Relaxed structures: LaAu3Al3

Films of LaAu3Al3 were cut with (010) or (100) faces. Each has the bulk's composition, and bare surfaces. Indices refer to the conventional cell of the ordered crystal (Pmmn). The in-plane lattice was held at the bulk's, and all atoms relaxed.

LaAu3Al3 (Pmmn), relaxed in PBEsol:
{"group": "Pmmn", "origin": 2, "cell": {"a": 4.402, "b": 7.041, "c": 8.611}, "sites": [["Al", "2b", 0.25, 0.75, 0.8717], ["Al", "4e", 0.25, 0.0542, 0.3927], ["Au", "2b", 0.25, 0.75, 0.5586], ["Au", "4e", 0.25, 0.0287, 0.0991], ["La", "2a", 0.25, 0.25, 0.7597]]}

The (010) surface of LaAu3Al3 (Pmmn), 10.6 Å film, relaxed in r2SCAN:
21
Lattice="8.6619 0 0 0 4.4027 0 0 0 23.1569" pbc="T T F"
Au 0.639 0 6.565
Al 3.139 0 6.841
Al 1.013 2.201 7.866
Au 3.808 2.201 8.044
La 6.581 0 8.064
Al 3.543 0 9.495
Au 1.022 0 9.635
Au 7.854 2.201 9.921
Al 5.33 2.201 10.158
Au 5.006 0 11.578
Al 7.722 0 11.578
La 2.084 2.201 11.578
Al 5.33 2.201 12.999
Au 7.854 2.201 13.236
Au 1.022 0 13.522
Al 3.543 0 13.662
La 6.581 0 15.093
Au 3.808 2.201 15.113
Al 1.013 2.201 15.291
Al 3.139 0 16.315
Au 0.639 0 16.592

The (010) surface of LaAu3Al3 (Pmmn), 10.6 Å film, relaxed in PBEsol:
21
Lattice="8.6111 0 0 0 4.4019 0 0 0 23.1569" pbc="T T F"
Au 0.644 0 6.662
Al 3.157 0 6.833
Al 1.033 2.201 7.956
La 6.542 0 8.133
Au 3.799 2.201 8.058
Al 3.494 0 9.501
Au 0.98 0 9.667
Au 7.815 2.201 9.973
Al 5.292 2.201 10.169
Au 4.956 0 11.578
Al 7.644 0 11.578
La 2.087 2.201 11.578
Al 5.292 2.201 12.988
Au 7.815 2.201 13.184
Au 0.98 0 13.49
Al 3.494 0 13.655
La 6.542 0 15.024
Au 3.799 2.201 15.099
Al 1.033 2.201 15.201
Al 3.157 0 16.324
Au 0.644 0 16.495

The (100) surface of LaAu3Al3 (Pmmn), 8.8 Å film, relaxed in r2SCAN:
28
Lattice="7.1417 0 0 0 8.6619 0 0 0 19.6023" pbc="T T F"
Al 2.219 5.114 6.397
Al 4.923 5.114 6.397
La 3.571 2.108 6.495
Au 0 3.693 6.53
Au 1.995 7.67 6.565
Au 5.147 7.67 6.565
Al 0 1.065 6.694
La 0 6.569 8.576
Au 1.715 0.896 8.712
Au 5.427 0.896 8.712
Al 1.447 3.418 8.672
Al 5.695 3.418 8.672
Au 3.571 4.857 8.787
Al 3.571 7.513 8.772
Al 0 1.149 10.83
Au 0 3.805 10.815
Al 2.124 5.244 10.93
Al 5.018 5.244 10.93
Au 1.856 7.765 10.891
Au 5.286 7.765 10.891
La 3.571 2.093 11.026
Al 3.571 7.597 12.909
Au 1.576 0.992 13.037
Au 5.566 0.992 13.037
Au 3.571 4.969 13.072
La 0 6.554 13.107
Al 1.352 3.548 13.206
Al 5.789 3.548 13.206

The (100) surface of LaAu3Al3 (Pmmn), 8.8 Å film, relaxed in PBEsol:
28
Lattice="7.0409 0 0 0 8.6111 0 0 0 19.6023" pbc="T T F"
Al 2.172 5.089 6.382
Al 4.869 5.089 6.382
La 3.52 2.09 6.506
Au 0 3.638 6.524
Au 1.987 7.644 6.561
Au 5.054 7.644 6.561
Al 0 1.015 6.673
La 0 6.523 8.58
Au 1.688 0.879 8.712
Au 5.353 0.879 8.712
Al 1.429 3.391 8.678
Al 5.612 3.391 8.678
Au 3.52 4.849 8.764
Al 3.52 7.48 8.779
Al 0 1.132 10.824
Au 0 3.762 10.838
Al 2.092 5.22 10.924
Al 4.949 5.22 10.924
Au 1.833 7.732 10.89
Au 5.208 7.732 10.89
La 3.52 2.088 11.022
Al 3.52 7.596 12.929
Au 1.534 0.967 13.041
Au 5.507 0.967 13.041
Au 3.52 4.973 13.079
La 0 6.521 13.096
Al 1.349 3.522 13.22
Al 5.692 3.522 13.22
